Relaxed structures from a DFT study of interstitial O in amorphous In-Ga oxide (In:Ga = 2:1)

They can include metastable forms and reference structures, such as a clean host or a free molecule. Learned potentials proposed many of the starting structures, and made any amorphous part.

A periodic cell (Ga24In48O109, charge -1, net moment 1 μB), relaxed in HSE06:
181
Lattice="13.2815 0 0 0 13.2815 0 0 0 13.2815" pbc="T T T"
O 10.034 8.382 0.096
O 5.641 3.777 0.206
O 8.401 4.828 0.24
Ga 7.04 12.099 0.162
In 9.998 6.202 0.276
In 8.704 1.479 0.383
Ga 1.831 1.989 0.363
O 8.798 12.669 0.377
In 12.105 0.529 0.517
O 3.116 0.687 0.488
In 4.909 1.846 0.603
Ga 12.541 3.935 0.636
In 2.875 5.227 0.62
O 7.027 7.597 0.624
In 3.522 12.023 0.722
O 0.065 2.214 0.877
O 4.445 6.626 0.856
In 3.286 8.579 0.933
O 2.195 10.424 0.856
O 12.104 6.783 1.186
O 5.507 12.085 1.165
O 10.584 1.819 1.295
O 2.924 3.197 1.321
Ga 7.058 4.231 1.335
In 8.455 8.737 1.571
In 11.706 8.74 1.73
O 7.64 10.693 1.758
O 11.447 12.36 1.779
O 7.693 2.55 1.861
O 4.926 9.159 1.952
In 9.445 11.78 2.221
O 11.935 4.233 2.332
O 9.62 6.819 2.28
O 13.011 10.169 2.429
In 5.668 7.243 2.476
O 10.041 9.677 2.641
O 5.019 1.446 2.658
O 2.527 5.393 2.654
O 6.725 5.409 2.694
O 2.162 8.319 2.7
In 5.728 10.827 2.824
O 3.451 11.653 3.001
In 10.742 2.718 3.14
In 1.709 10.379 3.051
Ga 2.825 3.546 3.225
O 8.719 0.134 3.317
In 6.951 1.166 3.289
In 11.399 5.927 3.343
Ga 12.233 11.629 3.285
O 7.254 8.195 3.474
O 2.356 1.59 3.578
Ga 2.672 6.89 3.693
In 8.317 6.27 3.808
O 9.675 4.585 3.948
O 11.872 7.862 3.871
In 3.835 0.192 3.95
O 0.522 12.179 4.032
O 6.061 12.608 4.089
O 12.37 1.781 4.185
O 4.45 6.983 4.199
O 10.6 11.608 4.223
O 1.299 3.715 4.347
O 4.258 3.912 4.389
Ga 0.881 1.902 4.568
In 10.488 9.411 4.801
O 5.572 10.113 4.844
O 6.95 2.483 4.896
O 9.989 2.098 5.062
O 1.499 6.697 5.13
O 1.856 9.796 5.146
In 9.663 13.247 5.146
Ga 7.186 8.889 5.218
O 12.309 5.311 5.309
O 9.022 7.784 5.314
O 12.525 10.043 5.334
Ga 5.189 2.67 5.371
In 0.12 8.222 5.369
In 8.57 3.643 5.519
Ga 0.831 4.989 5.527
O 7.246 5.452 5.548
In 5.112 5.583 5.55
O 8.021 10.534 5.569
Ga 6.6 11.777 5.632
O 4.537 1.036 5.741
Ga 0.67 11.278 5.67
In 3.732 10.595 5.875
Ga 11.83 1.797 5.99
O 2.447 12.264 5.992
O 0.514 1.567 6.379
O 11.183 0.183 6.556
O 8.129 12.819 6.58
O 11.914 7.587 6.826
O 6.672 8.101 6.81
O 5.109 3.762 6.898
Ga 11.468 5.746 6.89
O 10.27 10.005 6.868
O 9.762 5.041 6.963
O 5.327 11.743 6.988
O 3.747 6.13 7.082
In 8.253 6.666 7.086
O 1.29 4.43 7.2
O 11.702 3.18 7.26
O 4.039 9.16 7.272
Ga 8.834 11.053 7.306
O 0.107 11.721 7.42
O 8.395 2.813 7.514
In 1.528 0.094 7.61
Ga 3.061 7.72 7.749
In 4.817 0.338 7.764
Ga 10.911 8.707 7.936
In 3.256 4.24 7.985
O 1.325 8.332 8.006
Ga 10.05 3.37 8.136
O 3.066 1.37 8.2
In 5.837 9.483 8.288
In 8.442 0.7 8.414
O 6.391 1.458 8.549
In 0.167 3.045 8.463
In 6.553 3.578 8.523
O 9.554 7.595 8.494
O 7.588 10.519 8.544
In 11.644 12.862 8.5
O 7.192 5.603 8.593
O 12.134 5.637 8.629
O 9.699 12.068 8.7
O 2.346 11.709 8.924
O 10.342 1.502 8.955
O 0.045 0.924 9.099
In 0.613 10.405 9.078
In 13.27 7.248 9.193
O 12.14 9.075 9.286
O 2.032 3.384 9.464
O 4.721 4.412 9.511
O 3.755 7.41 9.455
In 5.535 6.378 9.579
O 9.837 4.007 9.855
O 6.543 8.205 9.947
O 4.809 10.396 9.857
O 4.627 0.017 9.957
O 12.611 11.765 10.125
In 8.488 7.766 10.247
O 7.896 0.007 10.327
In 2.975 1.586 10.342
In 8.319 11.305 10.34
Ga 3.614 11.791 10.304
O 12.607 3.608 10.406
In 11.269 5.308 10.596
O 1.183 6.367 10.646
O 6.766 3.288 10.672
O 9.42 9.591 10.732
O 1.999 12.963 10.712
In 10.878 2.278 10.84
In 6.256 1.139 10.871
O 1.489 9.594 10.876
Ga 0.11 13.251 10.976
In 2.679 7.85 11.099
In 1.378 4.268 11.228
O 12.001 7.152 11.199
O 9.315 6.232 11.349
In 8.319 4.312 11.517
O 4.525 2.227 11.602
Ga 5.037 4.072 11.563
O 6.042 5.799 11.561
In 11.124 9.009 11.613
Ga 5.307 10.094 11.589
O 11.891 0.801 11.738
O 1.608 2.232 11.846
O 9.167 2.424 11.943
O 3.34 4.869 11.932
O 6.92 10.907 11.979
O 3.906 11.264 12.081
O 4.577 8.489 12.198
In 0.816 10.617 12.587
O 11.289 4.662 12.716
In 0.052 6.911 12.813
Ga 5.702 7.074 12.811
O 0.382 12.583 12.809
O 6.58 0.744 12.954
O 2.028 7.442 13.045
O 12.653 9.211 12.96
O 0.742 4.89 13.214

A periodic cell (Ga24In48O109, charge -2), relaxed in r2SCAN:
181
Lattice="13.2815 0 0 0 13.2815 0 0 0 13.2815" pbc="T T T"
O 10.055 8.431 0.088
O 5.651 3.794 0.223
Ga 7.011 12.071 0.168
O 8.437 4.818 0.276
In 10.026 6.219 0.277
O 8.784 12.612 0.345
In 8.688 1.436 0.378
Ga 1.817 2.027 0.389
In 12.13 0.511 0.5
O 3.102 0.735 0.49
In 4.899 1.864 0.645
Ga 12.539 3.949 0.632
In 2.874 5.268 0.626
O 7.052 7.567 0.64
In 3.434 12.055 0.665
O 0.053 2.225 0.913
O 4.471 6.638 0.858
O 2.175 10.392 0.861
In 3.292 8.586 0.98
O 12.097 6.777 1.124
O 5.441 12.047 1.102
O 10.585 1.788 1.262
O 2.928 3.238 1.331
Ga 7.079 4.227 1.351
In 8.463 8.74 1.573
In 11.749 8.739 1.722
O 11.411 12.305 1.707
O 7.592 10.682 1.783
O 7.699 2.538 1.863
O 4.963 9.129 1.984
In 9.406 11.759 2.222
O 11.918 4.246 2.319
O 9.622 6.843 2.276
In 5.709 7.213 2.488
O 13.033 10.18 2.463
O 10.051 9.651 2.649
O 4.971 1.456 2.71
O 2.583 5.438 2.684
O 6.748 5.383 2.731
O 2.199 8.361 2.799
In 5.61 10.873 2.834
O 3.404 11.707 2.918
In 10.714 2.707 3.11
In 1.731 10.419 3.118
Ga 2.837 3.565 3.236
Ga 12.178 11.636 3.239
O 8.716 0.153 3.285
In 6.92 1.148 3.277
In 11.402 5.928 3.385
O 2.351 1.619 3.56
O 7.269 8.169 3.599
In 8.357 6.262 3.843
Ga 2.733 6.912 3.757
O 11.992 7.852 3.83
O 9.701 4.546 3.927
O 0.424 12.239 4.046
In 3.742 0.16 4.08
O 12.351 1.765 4.144
O 6.037 12.607 4.085
O 10.558 11.601 4.204
O 1.264 3.748 4.295
O 4.518 7.009 4.255
O 4.248 3.929 4.431
Ga 0.858 1.922 4.527
In 10.448 9.308 4.786
O 6.998 2.496 4.86
O 5.38 10.18 4.878
O 9.993 2.072 5.064
In 9.626 13.235 5.147
O 1.567 6.708 5.201
Ga 6.78 8.972 5.207
Ga 5.247 2.685 5.344
O 12.333 5.323 5.326
O 9.388 7.48 5.318
O 1.753 9.931 5.284
In 0.168 8.244 5.425
O 12.413 10.01 5.378
In 8.608 3.632 5.532
Ga 0.859 4.993 5.534
O 7.286 5.421 5.575
In 5.163 5.582 5.603
O 7.888 10.469 5.591
Ga 0.442 11.319 5.649
Ga 6.504 11.771 5.648
O 4.656 1.047 5.766
O 2.513 12.534 5.815
Ga 11.831 1.764 5.968
O 0.509 1.573 6.335
In 3.475 10.773 6.385
O 11.168 0.154 6.553
O 8.087 12.793 6.58
O 6.685 8.046 6.787
O 10.181 9.957 6.842
O 5.203 3.73 6.906
Ga 11.464 5.765 6.888
O 11.986 7.59 6.901
O 9.788 4.996 6.995
O 3.792 6.037 7.141
In 8.323 6.676 7.052
O 5.317 11.761 7.079
O 11.704 3.145 7.242
O 1.334 4.388 7.181
O 4.114 9.013 7.174
Ga 8.767 11.026 7.287
O 0.086 11.803 7.393
O 8.425 2.766 7.522
In 1.572 0.142 7.591
Ga 3.069 7.635 7.727
In 4.848 0.405 7.79
O 1.345 8.297 7.925
Ga 10.922 8.741 7.94
In 3.298 4.062 7.963
Ga 10.077 3.341 8.144
O 3.102 1.513 8.164
In 5.819 9.428 8.325
In 8.465 0.67 8.439
O 2.554 11.46 8.44
In 0.158 3.078 8.462
O 9.622 7.559 8.515
In 11.645 12.888 8.53
O 6.436 1.463 8.617
In 6.625 3.58 8.552
O 7.254 5.621 8.614
O 12.192 5.573 8.607
O 7.563 10.483 8.563
O 9.686 12.042 8.687
O 10.371 1.478 8.991
In 0.701 10.44 8.997
O 0.058 0.956 9.052
In 13.262 7.266 9.15
O 12.181 9.139 9.256
O 2.019 3.396 9.495
O 4.746 4.361 9.52
O 3.76 7.407 9.451
In 5.525 6.339 9.552
O 4.738 10.378 9.832
O 9.832 3.993 9.857
O 4.601 13.278 9.921
O 6.531 8.173 9.951
Ga 3.46 11.789 10.129
O 12.688 11.76 10.119
In 8.483 7.727 10.234
In 2.953 1.578 10.385
O 12.61 3.614 10.425
In 8.295 11.284 10.356
O 7.911 13.276 10.375
In 11.264 5.317 10.569
O 2.005 12.997 10.561
O 6.775 3.281 10.715
O 1.161 6.41 10.67
O 9.412 9.575 10.702
O 1.545 9.61 10.803
In 6.237 1.115 10.887
In 10.914 2.287 10.881
Ga 0.208 13.261 10.971
O 11.973 7.184 11.136
In 2.714 7.852 11.117
In 1.38 4.295 11.239
O 9.325 6.223 11.373
In 8.335 4.303 11.548
O 4.523 2.225 11.632
Ga 5.051 4.072 11.574
O 6.059 5.809 11.562
In 11.142 9.062 11.589
Ga 5.202 10.176 11.583
O 11.94 0.765 11.71
O 1.581 2.271 11.879
O 9.171 2.394 11.943
O 3.36 4.911 11.924
O 6.858 10.904 11.97
O 3.76 11.301 11.997
O 4.573 8.527 12.22
In 0.875 10.628 12.519
O 11.288 4.64 12.689
In 0.056 6.934 12.751
Ga 5.714 7.104 12.799
O 0.456 12.596 12.836
O 12.704 9.212 12.928
O 6.575 0.741 12.986
O 2.043 7.438 13.075
O 0.746 4.91 13.228

A periodic cell (Ga24In48O109, charge -2), relaxed in HSE06:
181
Lattice="13.2815 0 0 0 13.2815 0 0 0 13.2815" pbc="T T T"
O 10.018 8.391 0.112
Ga 6.972 12.161 0.087
O 5.639 3.788 0.215
O 8.433 4.811 0.253
In 10.027 6.201 0.284
In 8.715 1.452 0.391
Ga 1.824 2.036 0.382
O 8.73 12.638 0.391
In 12.128 0.506 0.498
O 3.107 0.737 0.479
In 4.898 1.868 0.631
Ga 12.553 3.962 0.632
In 2.881 5.26 0.631
O 7.034 7.581 0.666
In 3.456 12.063 0.671
O 0.052 2.225 0.89
O 4.453 6.651 0.864
O 2.194 10.406 0.859
In 3.285 8.593 0.996
O 12.096 6.779 1.095
O 5.463 12.005 1.085
O 10.592 1.767 1.302
O 2.921 3.239 1.343
Ga 7.073 4.224 1.33
In 8.468 8.718 1.614
In 11.767 8.711 1.746
O 11.393 12.294 1.689
O 7.666 2.522 1.83
O 7.626 10.632 1.884
O 4.947 9.123 2.006
In 9.383 11.76 2.243
O 11.916 4.25 2.316
O 9.623 6.802 2.287
In 5.704 7.214 2.491
O 13.05 10.167 2.453
O 4.985 1.424 2.676
O 2.58 5.441 2.679
O 6.752 5.384 2.704
O 10.086 9.623 2.662
O 2.201 8.376 2.812
In 5.645 10.861 2.825
O 3.398 11.724 2.908
In 10.75 2.703 3.128
In 1.74 10.434 3.13
Ga 2.847 3.573 3.245
Ga 12.164 11.61 3.213
O 8.7 0.153 3.309
In 6.916 1.15 3.284
In 11.38 5.901 3.408
O 2.373 1.63 3.594
O 7.263 8.132 3.619
In 8.344 6.235 3.841
Ga 2.728 6.913 3.752
O 11.998 7.81 3.811
O 9.697 4.526 3.934
O 0.4 12.208 4.047
In 3.759 0.158 4.081
O 6.025 12.606 4.082
O 12.377 1.795 4.166
O 4.511 6.988 4.247
O 10.55 11.61 4.186
O 1.29 3.76 4.321
O 4.271 3.935 4.421
Ga 0.882 1.942 4.553
In 10.433 9.281 4.781
O 6.997 2.508 4.851
O 5.395 10.177 4.862
O 10.008 2.069 5.066
In 9.635 13.235 5.148
O 1.551 6.711 5.186
Ga 6.779 8.969 5.208
O 12.329 5.309 5.34
O 9.388 7.455 5.305
O 1.731 9.935 5.294
O 12.386 9.979 5.343
Ga 5.252 2.698 5.354
In 0.15 8.229 5.38
In 8.613 3.619 5.536
Ga 0.856 5.001 5.55
O 7.278 5.41 5.571
In 5.158 5.585 5.604
O 7.875 10.472 5.601
Ga 0.393 11.287 5.641
Ga 6.48 11.753 5.636
O 4.665 1.062 5.76
O 2.543 12.539 5.821
Ga 11.841 1.766 5.981
O 0.516 1.578 6.347
In 3.444 10.782 6.429
O 11.18 0.153 6.545
O 8.107 12.795 6.58
O 6.691 8.05 6.788
O 10.171 9.949 6.824
O 5.181 3.743 6.913
Ga 11.46 5.776 6.896
O 11.985 7.592 6.859
O 9.792 4.993 6.996
In 8.315 6.671 7.04
O 3.782 6.058 7.13
O 5.302 11.778 7.067
O 1.335 4.39 7.193
O 4.122 9.033 7.191
O 11.714 3.135 7.266
Ga 8.766 11.027 7.276
O 0.087 11.788 7.379
O 8.426 2.774 7.525
In 1.563 0.123 7.576
In 4.836 0.414 7.778
Ga 3.088 7.652 7.756
Ga 10.935 8.737 7.911
In 3.298 4.118 7.981
O 1.37 8.295 7.983
Ga 10.079 3.344 8.144
O 3.078 1.471 8.174
In 5.83 9.427 8.335
In 8.457 0.668 8.427
In 0.182 3.049 8.461
In 6.616 3.591 8.547
O 9.61 7.579 8.483
O 2.53 11.452 8.461
In 11.638 12.889 8.517
O 6.427 1.477 8.597
O 7.239 5.62 8.593
O 12.167 5.629 8.624
O 7.561 10.491 8.554
O 9.688 12.036 8.682
O 0.054 0.946 9.037
O 10.357 1.468 8.986
In 0.686 10.439 9.009
In 13.269 7.28 9.172
O 12.195 9.131 9.215
O 2.034 3.403 9.49
O 4.755 4.385 9.521
O 3.775 7.397 9.474
In 5.548 6.347 9.579
O 4.736 10.376 9.833
O 9.861 3.983 9.864
O 6.563 8.168 9.934
O 4.6 13.28 9.905
Ga 3.459 11.8 10.136
O 12.672 11.773 10.083
In 8.508 7.725 10.212
In 8.302 11.284 10.33
O 7.889 13.27 10.344
In 2.947 1.576 10.377
O 12.623 3.621 10.406
In 11.281 5.316 10.578
O 2.002 13.007 10.58
O 6.795 3.297 10.703
O 1.165 6.424 10.685
O 9.411 9.572 10.721
In 6.226 1.129 10.845
O 1.533 9.631 10.828
In 10.934 2.276 10.855
Ga 0.199 13.234 10.967
In 2.713 7.888 11.114
In 1.397 4.305 11.233
O 11.974 7.191 11.15
O 9.329 6.216 11.352
In 8.371 4.279 11.538
O 4.528 2.236 11.593
Ga 5.05 4.081 11.573
O 6.033 5.827 11.58
Ga 5.207 10.193 11.582
O 11.957 0.781 11.714
In 11.091 9.02 11.66
O 1.608 2.3 11.878
O 3.356 4.902 11.941
O 6.865 10.933 11.945
O 9.214 2.387 11.957
O 3.787 11.329 11.999
O 4.581 8.546 12.222
In 0.858 10.606 12.56
O 11.296 4.643 12.691
In 0.069 6.937 12.748
Ga 5.704 7.123 12.816
O 0.416 12.564 12.824
O 6.546 0.754 12.935
O 12.67 9.221 12.944
O 2.038 7.484 13.063
O 0.755 4.92 13.222

A periodic cell (Ga24In48O108), relaxed in r2SCAN:
180
Lattice="13.2815 0 0 0 13.2815 0 0 0 13.2815" pbc="T T T"
O 10.083 8.425 0.093
Ga 7.088 12.111 0.143
Ga 1.836 1.847 0.205
O 5.646 3.84 0.164
O 8.389 4.909 0.224
In 8.708 1.515 0.344
In 10.024 6.239 0.265
O 8.852 12.694 0.336
O 3.181 0.638 0.418
In 12.104 0.597 0.522
In 2.928 5.201 0.544
In 4.911 1.895 0.562
Ga 12.565 3.974 0.587
O 7.059 7.635 0.575
In 3.591 11.98 0.717
O 0.122 2.256 0.751
O 4.479 6.635 0.785
O 2.208 10.431 0.832
In 3.311 8.577 0.864
O 10.597 1.908 1.24
O 2.916 3.128 1.155
O 12.168 6.828 1.183
O 5.566 12.127 1.175
Ga 7.063 4.273 1.314
In 8.514 8.756 1.558
O 7.697 10.719 1.7
O 7.733 2.606 1.842
In 11.795 8.792 1.77
O 11.529 12.413 1.785
O 4.943 9.194 1.893
In 9.521 11.792 2.196
O 11.999 4.262 2.298
O 9.679 6.867 2.272
In 5.705 7.278 2.42
O 13.06 10.274 2.479
O 5.07 1.518 2.621
O 2.544 5.324 2.563
O 2.163 8.273 2.611
O 10.098 9.713 2.647
O 6.736 5.431 2.699
In 5.813 10.814 2.801
In 1.764 10.332 3.046
O 3.505 11.616 3.012
In 10.75 2.77 3.111
Ga 2.807 3.474 3.118
In 7.018 1.178 3.23
O 8.801 0.16 3.271
In 11.484 5.976 3.327
Ga 12.328 11.768 3.33
O 2.36 1.522 3.434
O 7.299 8.236 3.43
Ga 2.687 6.836 3.594
In 3.919 0.205 3.824
In 8.365 6.297 3.785
O 9.724 4.616 3.919
O 11.984 7.912 3.905
O 6.117 12.634 4.042
O 12.357 1.71 4.107
O 4.46 6.986 4.118
O 1.283 3.62 4.247
O 10.697 11.641 4.244
O 0.582 12.296 4.16
O 4.239 3.875 4.303
Ga 0.887 1.776 4.466
In 10.622 9.441 4.816
O 5.655 10.126 4.819
O 6.987 2.474 4.859
O 10.018 2.132 5.047
O 1.546 6.615 5.028
O 1.94 9.815 5.106
In 9.702 13.273 5.134
Ga 7.295 8.913 5.192
Ga 5.21 2.65 5.273
O 12.341 5.291 5.275
O 9.074 7.817 5.297
Ga 0.867 4.919 5.424
In 5.162 5.548 5.423
In 8.595 3.664 5.488
O 7.296 5.47 5.525
In 0.278 8.209 5.543
O 12.638 10.034 5.48
O 8.096 10.581 5.528
Ga 6.657 11.808 5.596
O 4.52 1.024 5.657
In 3.797 10.599 5.807
Ga 0.734 11.301 5.757
Ga 11.868 1.815 5.943
O 2.466 12.19 6.244
O 0.529 1.553 6.299
O 11.185 0.239 6.586
O 8.135 12.862 6.553
O 5.174 3.725 6.808
O 6.738 8.139 6.786
O 9.787 5.058 6.947
Ga 11.506 5.729 6.857
O 11.907 7.578 6.87
O 10.302 10.045 6.87
O 3.886 6.078 7.024
O 5.374 11.749 6.961
O 1.343 4.402 7.114
In 8.309 6.694 7.075
O 11.71 3.204 7.217
O 4.055 9.158 7.221
Ga 8.863 11.095 7.286
O 8.413 2.826 7.498
O 0.113 11.824 7.517
Ga 3.115 7.651 7.588
O 1.329 8.085 7.602
In 1.52 0.214 7.656
In 4.839 0.372 7.669
In 3.301 4.156 7.871
Ga 10.934 8.762 7.952
O 3.134 1.541 8.089
Ga 10.066 3.4 8.119
In 5.859 9.524 8.213
In 8.452 0.743 8.392
O 6.386 1.47 8.533
In 0.131 3.221 8.468
In 6.576 3.605 8.467
O 9.612 7.608 8.523
O 7.616 10.547 8.527
O 7.241 5.64 8.598
O 12.243 5.562 8.581
In 11.622 13.023 8.567
O 9.702 12.13 8.685
O 10.359 1.574 8.997
In 0.026 7.303 9.035
O 0.088 1.09 9.131
O 12.232 9.167 9.249
O 3.737 7.442 9.349
In 0.517 10.705 9.253
O 4.729 4.414 9.437
O 2.04 3.454 9.461
In 5.519 6.413 9.474
O 2.029 12.303 9.585
O 9.842 4.091 9.825
O 4.759 10.428 9.772
O 4.569 0.087 9.927
O 6.504 8.276 9.941
In 3.052 1.672 10.209
In 8.466 7.837 10.229
O 7.917 0.063 10.325
In 8.361 11.363 10.324
Ga 3.64 11.808 10.267
O 12.54 12.029 10.271
O 12.638 3.694 10.462
O 1.201 6.467 10.534
O 6.75 3.322 10.631
In 11.265 5.412 10.553
O 9.459 9.645 10.688
O 1.51 9.687 10.822
In 6.277 1.185 10.858
In 10.833 2.417 10.9
Ga 0.151 0.316 11.017
In 2.704 7.925 11.013
In 1.355 4.407 11.139
O 12.03 7.231 11.158
O 9.324 6.312 11.341
Ga 5.059 4.103 11.487
In 8.261 4.431 11.483
O 6.062 5.83 11.481
Ga 5.337 10.102 11.503
O 1.494 1.743 11.605
O 4.504 2.267 11.585
In 11.138 9.067 11.629
O 11.833 0.924 11.783
O 3.332 4.846 11.842
O 9.069 2.514 11.908
O 6.923 10.944 11.93
O 3.923 11.296 12.032
O 4.593 8.518 12.135
In 0.829 10.722 12.572
O 11.288 4.699 12.683
Ga 5.743 7.104 12.748
O 0.536 12.728 12.733
In 0.077 6.983 12.781
O 6.598 0.774 12.937
O 2.069 7.451 12.951
O 12.701 9.28 12.969
O 0.766 4.915 13.126
